Relaxed structures: amorphous Zn58Sn30Ga12 oxide

A learned potential made each cell by melting and quenching, and DFT then relaxed it at 0 K.

A cell of the glass, with its volume free (Ga6O60Sn13Zn25), relaxed in r2SCAN+rVV10:
104
Lattice="10.959 0 0 0 10.959 0 0 0 10.959" pbc="T T T"
O 4.437 9.618 0.035
Zn 2.539 9.283 0.231
Zn 7.963 3.293 0.309
O 8.653 5.202 0.351
O 0.45 5.14 0.5
O 9.133 10.638 0.485
Zn 0.144 10.943 0.544
O 6.148 4.051 0.669
O 0.082 1.932 0.821
O 10.475 7.814 0.932
Zn 8.588 8.507 1.094
Zn 2.002 3.996 1.252
O 5.872 6.883 1.53
Sn 7.609 0.368 1.669
O 3.023 8.062 1.759
Sn 4.969 8.797 1.811
O 1.474 10.261 1.758
O 8.454 2.29 1.889
Sn 10.197 6.013 1.869
O 6.97 9.425 1.923
O 3.579 4.825 1.993
Ga 5.133 3.938 2.238
Zn 0.853 8.514 2.424
Sn 10.575 2.541 2.61
O 8.58 7.056 2.682
O 4.516 10.631 2.762
O 1.519 3.095 2.929
O 9.788 4.356 2.941
Zn 3.136 6.481 2.884
O 0.752 6.601 3.127
Zn 7.981 3.845 3.215
Zn 2.603 10.655 3.21
O 6.323 4.877 3.43
Ga 6.558 6.759 3.384
O 10.354 9.401 3.488
O 7.24 0.587 3.601
O 5.198 2.51 3.566
O 4.852 7.638 3.615
O 10.07 1.338 4.1
Sn 5.354 0.456 4.397
Sn 8.962 8.342 4.407
O 1.786 0.924 4.513
Zn 0.175 10.631 4.749
O 2.613 9.415 4.777
Sn 2.095 2.821 4.935
O 2.741 6.529 4.85
O 7.265 7.525 4.882
O 7.706 3.13 4.957
Ga 0.86 6.172 4.993
Sn 8.418 1.226 5.232
Ga 4.058 8.372 5.172
Sn 5.772 3.68 5.26
O 3.691 3.962 5.286
O 0.748 4.27 5.315
O 5.451 9.627 5.419
O 10.205 7.194 5.456
O 8.563 10.039 5.554
O 4.067 1.147 5.849
O 5.611 5.538 6.028
O 6.649 0.799 6.075
Zn 2.558 10.748 6.252
Sn 3.647 5.704 6.455
O 0.481 10.647 6.642
Sn 6.944 9.736 6.846
O 4.057 7.614 6.929
O 9.206 1.849 6.95
O 0.977 6.247 6.993
O 1.754 2.437 7.087
O 5.844 3.048 7.162
Ga 10.086 6.528 7.195
Zn 0.064 1.475 7.298
Zn 1.002 4.319 7.348
O 8.669 5.352 7.253
Zn 6.876 6.142 7.349
Ga 5.214 1.275 7.37
O 7.371 7.954 7.538
Zn 8.864 3.552 7.738
O 3.082 4.723 8.06
O 2.825 10.242 8.121
O 5.71 10.618 8.177
Zn 3.159 8.423 8.424
O 8.438 10.201 8.403
Zn 0.891 10.279 8.466
Zn 3.027 2.772 8.617
O 10.64 3.973 8.745
O 10.061 7.155 8.967
Zn 8.484 8.369 9.049
O 4.641 1.895 9.147
Zn 5.951 3.439 9.117
O 6.214 5.362 9.154
O 10.624 1.055 9.278
O 7.999 2.712 9.4
Sn 8.616 0.756 9.603
Zn 2.436 5.42 9.802
O 2.38 7.281 9.78
Zn 10.042 5.373 9.913
Zn 5.168 0.09 9.997
Zn 0.417 2.761 10.081
Zn 0.517 7.742 10.193
O 0.88 9.648 10.211
O 2.252 3.532 10.292
O 7.585 7.78 10.579
O 6.835 0.833 10.851
Sn 6.774 6.013 10.935

A cell of the glass, with its volume free (Ga4O57Sn13Zn25), relaxed in r2SCAN+rVV10:
99
Lattice="10.7002 0 0 0 10.7002 0 0 0 10.7002" pbc="T T T"
Ga 8.213 3.742 0.072
O 1.738 5.315 0.072
Zn 8.033 8.684 0.189
O 5.727 1.568 0.359
Sn 2.208 3.241 0.713
Zn 10.63 5.516 0.673
Zn 10.661 9.684 0.729
O 3.089 1.366 0.876
Sn 6.123 6.356 0.855
O 4.31 7.053 0.915
Zn 3.66 8.885 1.023
O 8.157 10.54 1.029
O 0.16 0.889 1.243
O 1.725 8.911 1.385
Zn 2.868 6.024 1.578
O 8.369 2.866 1.651
O 7.141 7.897 1.751
O 0.6 3.643 1.887
O 3.42 4.201 1.972
Zn 1.852 0.356 2.124
Sn 4.992 1.053 2.206
O 10.122 6.178 2.444
O 9.8 8.955 2.477
Zn 10.021 2.249 2.556
O 4.532 9.826 2.561
O 6.593 5.5 2.65
Zn 7.175 3.607 2.885
Zn 8.355 6.77 2.909
O 5.361 2.817 3.048
Sn 8.387 10.38 3.019
O 1.884 6.455 3.212
Sn 0.853 8.168 3.156
O 6.702 0.736 3.317
O 3.187 1.465 3.372
Zn 5.894 8.719 3.397
Ga 3.651 3.435 3.64
Sn 0.532 4.823 3.664
O 1.611 10.007 3.798
O 9.712 0.788 4.015
O 9.723 3.52 4.134
O 5.047 7.342 4.439
O 7.552 9.191 4.419
O 1.972 3.711 4.464
Sn 6.067 5.602 4.823
O 7.986 6.438 4.797
Zn 6.202 2.066 4.906
O 7.115 3.868 4.853
Sn 3.025 0.274 4.99
O 4.43 4.456 5.008
O 0.075 8.195 5.068
Zn 0.057 10.25 5.268
Zn 9.43 2.098 5.532
O 10.686 5.535 5.5
Zn 8.833 4.749 5.553
Zn 8.737 8.049 5.601
O 4.559 1.339 5.716
Zn 2.736 4.68 5.975
O 3.321 9.321 5.995
O 1.384 0.78 6.057
O 7.622 1.526 6.179
O 2.684 6.569 6.303
Zn 7.276 10.353 6.257
Sn 4.435 7.679 6.363
O 9.227 9.96 6.554
Sn 0.723 6.953 6.693
O 5.831 6.22 6.801
O 6.084 9.027 6.957
O 10.25 2.705 7.214
Zn 4.188 2.242 7.36
O 2.538 3.367 7.433
O 8.169 4.552 7.459
O 9.202 7.402 7.466
Zn 7.472 2.731 7.702
Sn 1.183 1.743 7.831
O 0.977 8.614 7.788
Zn 2.657 9.534 7.911
Zn 7.491 6.321 7.952
O 0.809 5.546 8.155
O 2.943 0.731 8.344
Zn 9.94 4.4 8.26
O 3.973 8.087 8.331
Sn 9.832 9.257 8.318
O 5.736 2.297 8.44
O 0.061 0.312 8.886
Sn 5.724 8.883 8.928
Ga 2.088 4.541 8.984
O 7.412 10.03 9.237
O 8.353 2.176 9.681
O 0.994 2.861 9.681
O 6.755 7.292 9.718
Zn 4.019 0.869 9.927
O 3.51 3.696 9.888
Zn 5.339 3.351 9.98
O 9.377 4.932 10.103
O 9.795 8.555 10.17
Zn 10.203 1.597 10.253
Ga 7.284 0.8 10.397
O 4.723 9.814 10.366
O 6.563 4.62 10.656

A cell of the glass, with its volume free (Ga6O57Sn12Zn24), relaxed in r2SCAN+rVV10:
99
Lattice="10.605 0 0 0 10.605 0 0 0 10.605" pbc="T T T"
O 8.166 4.99 0.102
Zn 2.117 5.03 0.584
O 6.697 7.127 0.705
O 1.397 8.891 0.739
Sn 3.21 9.597 0.931
O 6.518 2.729 0.984
O 4.949 10.599 1.105
O 9.507 2.69 1.237
Sn 4.801 3.811 1.172
Ga 6.073 8.778 1.203
O 0.274 5.546 1.433
O 4.276 7.946 1.536
Zn 9.801 0.855 1.638
Sn 0.065 7.699 1.807
Sn 7.59 5.87 1.862
O 3.214 4.872 2.163
Zn 7.93 2.801 2.43
O 4.108 2.371 2.466
O 10.12 9.712 2.475
O 5.777 5.051 2.601
O 8.82 7.352 2.635
O 6.513 9.598 2.834
O 3.003 10.197 2.918
Sn 5.022 0.669 3.027
Zn 4.225 6.429 3.038
O 8.427 4.592 3.171
Zn 10.463 4.748 3.166
Zn 8.433 9.185 3.326
O 0.872 3.111 3.441
Zn 2.722 3.379 3.406
O 1.311 7.904 3.516
O 9.152 1.498 3.575
Zn 1.091 9.964 3.609
O 6.49 1.976 3.684
Zn 5.523 3.707 4.227
O 4.758 7.54 4.591
Zn 3.46 9.033 4.566
O 10.291 5.765 4.788
Ga 7.759 1.279 4.93
Zn 6.13 8.999 4.876
O 4.763 10.565 4.881
Sn 10.576 2.221 4.961
Zn 8.314 5.653 5.024
O 7.949 10.024 5.035
O 3.785 3.059 5.112
O 2.654 5.688 5.107
O 0.921 0.478 5.197
Sn 1.116 7.025 5.396
O 7.483 7.439 5.372
O 6.402 4.765 5.496
O 8.895 2.348 6.03
O 10.381 8.634 5.979
Zn 5.746 6.502 6.069
Zn 4.426 1.483 6.17
Ga 2.628 4.174 6.152
O 2.422 8.897 6.209
O 0.933 3.373 6.337
O 6.439 1.68 6.367
Sn 8.448 8.697 6.6
Zn 7.346 3.511 6.767
Ga 0.892 10.006 6.764
O 8.574 5.143 6.953
O 6.334 9.337 7.118
Zn 10.403 4.653 7.216
O 1.025 6.32 7.26
Ga 6.924 0.412 7.64
O 8.752 10.4 7.677
O 3.694 0.795 7.819
O 3.222 3.695 7.833
Zn 3.289 9.483 7.927
O 0.937 0.893 8.143
O 5.996 6.647 8.062
O 8.692 7.675 8.342
O 6.671 4.098 8.53
O 1.065 9.006 8.497
Zn 9.629 1.267 8.575
Zn 4.793 4.284 8.722
Sn 7.815 5.821 8.712
Zn 5.875 8.42 8.818
Sn 2.553 2.081 9.011
O 9.269 3.022 9.003
Sn 0.527 7.121 9.035
O 10.071 5.428 9.093
O 6.919 1.295 9.167
O 3.998 8.805 9.571
Zn 7.512 2.975 9.914
Zn 8.614 9.126 9.908
Ga 0.831 10.173 9.937
O 2.124 6.518 10.017
O 4.218 2.617 10.112
O 1.445 3.404 10.216
O 6.772 9.437 10.198
Zn 5.512 1.159 10.335
Zn 3.99 6.973 10.315
O 9.754 0.133 10.353
O 2.334 0.533 10.446
O 4.663 5.229 10.391
Sn 10.128 4.021 10.531
O 9.892 7.778 10.557

A cell of the glass, with its volume free (Ga4O57Sn13Zn25), relaxed in r2SCAN+rVV10:
99
Lattice="10.672 0 0 0 10.672 0 0 0 10.672" pbc="T T T"
Zn 0.483 0.137 0.104
Sn 9.033 4.332 0.076
O 5.215 9.837 0.094
Zn 8.379 10.215 0.087
Sn 3.63 8.522 0.198
O 10.142 2.631 0.269
O 1.885 3.644 0.506
Sn 3.87 3.827 0.458
O 5.138 7.226 0.523
O 2.051 9.827 0.607
Sn 7.108 7.342 0.668
Sn 5.343 1.013 0.863
O 0.257 6.258 1.152
O 9.761 0.168 1.34
O 7.219 0.727 1.285
Zn 0.778 2.402 1.643
O 8.716 8.205 1.586
O 5.261 3.012 1.729
O 3.427 5.338 1.73
Zn 8.694 1.879 1.764
O 8.454 3.884 1.983
Ga 1.645 5.318 2.094
O 3.361 8.36 2.208
O 4.285 0.427 2.511
Zn 6.593 4.383 2.473
O 6.625 6.352 2.485
Sn 2.349 10.091 2.642
Zn 4.554 6.853 2.718
Sn 10.273 7.474 2.678
O 1.58 1.251 2.833
O 0.632 3.955 2.925
Zn 9.18 10.157 3.09
O 0.409 9.243 3.273
O 1.295 6.596 3.48
Zn 4.7 2.213 3.628
Zn 9.54 4.515 3.561
O 8.939 1.367 3.796
O 9.092 6.372 3.815
Zn 5.009 9.886 4.046
Zn 1.686 2.859 4.084
Ga 7.357 7.283 4.061
O 6.219 3.607 4.194
O 3.902 5.964 4.333
O 5.608 8.132 4.287
O 8.287 8.931 4.313
Zn 7.21 2.025 4.569
O 2.799 9.889 4.613
O 5.605 0.873 4.816
O 3.435 3.023 4.78
O 9.023 3.68 5.204
Zn 5.221 4.896 5.24
Sn 2.251 6.473 5.254
Zn 0.704 9.46 5.279
O 6.855 6.141 5.548
Sn 9.769 1.82 5.693
O 1.1 1.979 5.705
Zn 2.588 0.626 5.88
O 1.502 4.752 5.922
Zn 7.954 9.949 5.916
O 0.87 7.714 6.149
O 9.908 10.467 6.103
Ga 7.975 4.842 6.28
Zn 5.448 7.704 6.256
O 7.807 1.308 6.371
Sn 2.969 3.446 6.706
O 3.386 7.393 6.72
Zn 5.554 0.881 6.761
O 6.257 9.556 6.792
O 4.387 4.77 6.981
O 9.323 5.701 7.149
O 3.699 1.569 7.194
O 1.596 10.189 7.2
Zn 0.092 4.413 7.357
Zn 10.038 7.341 7.38
O 7.129 3.718 7.482
O 9.893 2.545 7.667
Sn 2.167 8.441 7.925
Zn 10.658 0.284 8.028
O 5.623 7.425 8.24
O 1.886 3.797 8.307
Sn 7.962 1.933 8.365
Zn 4.196 6.126 8.451
O 6.213 0.799 8.679
O 0.317 8.134 8.817
Sn 5.935 9.355 8.806
O 3.68 9.536 8.848
Zn 3.141 0.82 8.965
O 9.036 0.347 9.065
Zn 6.514 4.548 9.099
O 1.248 1.207 9.39
O 10.537 4.83 9.508
Ga 0.885 3.056 9.643
O 2.664 7.151 9.586
O 4.763 4.755 9.704
O 7.524 8.72 9.897
O 7.634 3.075 10
Zn 0.731 6.574 9.962
O 7.714 5.755 10.313
O 3.985 1.89 10.381

A cell of the glass, with its volume free (Ga6O60Sn13Zn25), relaxed in r2SCAN+rVV10:
104
Lattice="10.8651 0 0 0 10.8651 0 0 0 10.8651" pbc="T T T"
O 5.709 0.862 0.047
Zn 0.504 4.512 0.078
Zn 8.395 1.499 0.22
O 7.481 3.177 0.265
Zn 1.491 9.454 0.284
O 1.845 3.123 0.391
O 4.464 3.557 0.421
Zn 3.14 6.587 0.352
O 10.188 2.058 0.567
Sn 6.072 7.386 0.744
O 9.654 5.228 0.775
Zn 0.045 6.901 0.915
Sn 8.893 9.062 1.135
O 6.811 5.506 1.289
O 1.625 5.813 1.274
O 4.27 7.561 1.713
O 3.373 1.086 1.752
Sn 8.416 4.088 1.832
Zn 6.091 1.099 1.888
O 7.117 8.651 2.141
O 1.893 9.375 2.142
Zn 0.195 1.984 2.233
Sn 3.695 3.043 2.245
O 7.93 1.837 2.274
O 9.971 7.813 2.347
O 9.464 10.445 2.56
O 10.297 3.639 2.9
Zn 1.018 5.185 3.048
O 5.315 10.349 3.137
Sn 3.292 10.367 3.149
O 5.403 2.424 3.18
O 4.422 4.781 3.196
Zn 0.324 9.8 3.223
Ga 4.034 6.647 3.266
O 0.913 0.827 3.532
O 2.171 3.355 3.576
Ga 8.658 0.899 3.662
O 7.914 4.479 3.749
O 2.388 6.341 4.047
Zn 6.07 4.122 4.116
Ga 9.788 7.434 4.127
Sn 6.636 8.986 4.122
O 5.567 7.161 4.189
O 10.547 5.798 4.385
O 7.347 0.016 4.648
Zn 5.526 1.099 4.608
O 3.496 0.857 4.664
O 3.216 9.044 4.733
Sn 9.641 3.991 4.847
Zn 3.114 4.605 4.902
O 8.24 7.929 4.945
O 0.126 8.723 4.87
Sn 1.747 1.833 5.061
O 9.177 1.974 5.066
Zn 1.849 7.761 5.3
O 0.434 3.222 5.895
O 6.052 3.435 5.97
O 5.824 9.044 6.018
O 4.101 5.54 6.184
Sn 5.318 7.105 6.238
Zn 4.091 10.101 6.194
O 2.989 3.02 6.301
Zn 10.645 9.94 6.319
O 1.297 0.376 6.355
O 5.478 0.838 6.623
Zn 7.489 0.785 6.607
O 9.058 4.876 6.551
Zn 8.6 6.926 6.687
O 6.861 6.164 6.904
O 1.513 7.001 7.06
O 9.117 10.75 7.2
Zn 9.884 1.804 7.251
Sn 4.685 2.549 7.279
Sn 7.341 4.228 7.442
Zn 1.384 3.506 7.579
O 8.074 2.364 7.727
Zn 3.064 5.977 7.766
O 4.305 7.455 7.903
O 3.408 10.15 8.005
Ga 1.776 0.218 8.215
O 9.438 7.779 8.191
O 0.484 9.643 8.27
O 0.627 1.863 8.439
O 5.544 3.794 8.586
Sn 0.6 7.667 8.673
O 2.326 4.608 8.844
Zn 9.33 9.7 8.843
O 3.534 1.946 8.887
Ga 3.876 8.728 9.084
O 7.666 5.112 9.233
O 0.076 6.093 9.736
Zn 8.95 6.335 9.856
O 2.346 7.996 9.947
Ga 3.161 3.431 9.96
O 2.03 0.158 10.184
Zn 6.536 10.202 10.211
O 5.216 8.91 10.343
Zn 0.772 1.641 10.373
Sn 6.148 4.505 10.446
O 4.906 6.139 10.389
O 8.41 10.496 10.462
Zn 3.841 0.752 10.63
O 7.874 7.803 10.707
O 10.57 8.716 10.812

A cell of the glass, with its volume free (Ga4O56Sn13Zn24), relaxed in r2SCAN+rVV10:
97
Lattice="10.6219 0 0 0 10.6219 0 0 0 10.6219" pbc="T T T"
Zn 5.02 2.674 0.405
O 6.869 3.76 0.736
O 8.893 5.638 0.739
O 9.549 3.003 0.808
O 2.972 1.906 0.874
Sn 0.817 2.276 0.932
O 1.809 8.932 0.858
Zn 9.936 7.286 0.966
Sn 2.118 5.291 1.139
Zn 2.913 10.573 1.092
Sn 7.291 10.573 1.057
O 6.296 6.517 1.235
O 8.724 8.871 1.209
O 4.064 4.294 1.263
O 5.663 1.101 1.443
Zn 10.243 10.011 1.938
O 0.761 6.584 2.021
Zn 8.364 4.223 2.147
O 3.373 6.676 2.056
O 8.753 0.713 2.219
O 0.898 0.853 2.35
O 1.449 3.728 2.438
Zn 7.311 7.769 2.403
Sn 5.042 5.6 2.521
O 6.48 9.481 2.534
Zn 3.224 2.92 2.62
Sn 2.047 8.103 2.737
O 3.459 9.708 2.797
Sn 5.149 0.154 3.242
O 6.654 4.548 3.484
O 0.429 9.128 3.528
O 9.125 3.356 3.721
O 4.119 1.783 3.82
O 8.35 7.087 3.913
Zn 0.299 3.821 4.026
O 4.056 4.47 4.03
O 5.558 6.919 3.987
Sn 8.663 1.409 4.053
Zn 1.315 0.35 4.2
O 6.696 1.588 4.167
O 2.487 7.484 4.649
Zn 9.636 8.334 4.618
Sn 5.48 3.111 4.688
Zn 4.386 8.169 4.886
Sn 7.071 5.976 5.036
O 5.298 9.895 5.026
O 10.361 1.252 5.115
O 8.455 10.04 5.149
Zn 2.899 5.541 5.251
O 1.202 4.683 5.369
O 2.518 10.382 5.568
O 6.383 4.273 6.166
O 0.038 7.758 6.239
Zn 6.771 9.374 6.223
Zn 4.215 0.416 6.277
O 8.68 5.543 6.296
Zn 0.021 5.766 6.307
O 4.744 2.294 6.387
Sn 1.859 8.745 6.532
O 6.486 7.317 6.557
Sn 9.481 0.215 6.751
O 3.84 8.167 6.752
O 3.774 5.378 7.038
O 8.27 1.797 7.079
Zn 8.164 3.797 7.138
Zn 8.401 7.234 7.333
O 0.573 10.322 7.432
O 5.664 10.41 7.603
Ga 4.839 6.845 7.712
O 8.374 9.318 7.741
Sn 4.84 3.737 7.813
O 0.241 5.363 8.243
Zn 6.835 1.156 8.303
O 3.08 3.129 8.533
O 1.88 8.457 8.52
Zn 2.03 4.674 8.652
O 5.654 5.344 8.792
Zn 0.631 7.068 8.957
O 8.301 4.072 9.067
Ga 5.127 9.562 9.15
O 5.757 2.525 9.165
O 7.932 6.98 9.165
O 4.732 7.789 9.311
Zn 2.793 1.498 9.406
Zn 0.762 9.892 9.389
Ga 8.337 8.73 9.601
O 10.16 8.387 9.839
O 3.683 10.448 9.823
O 7.995 0.942 9.999
O 0.896 1.066 9.95
Zn 10.011 4.662 9.962
O 2.271 6.22 9.992
Zn 3.003 8.034 10.136
Sn 7.066 5.542 10.237
O 6.685 9.382 10.181
Ga 8.068 2.711 10.343
O 1.174 3.985 10.477
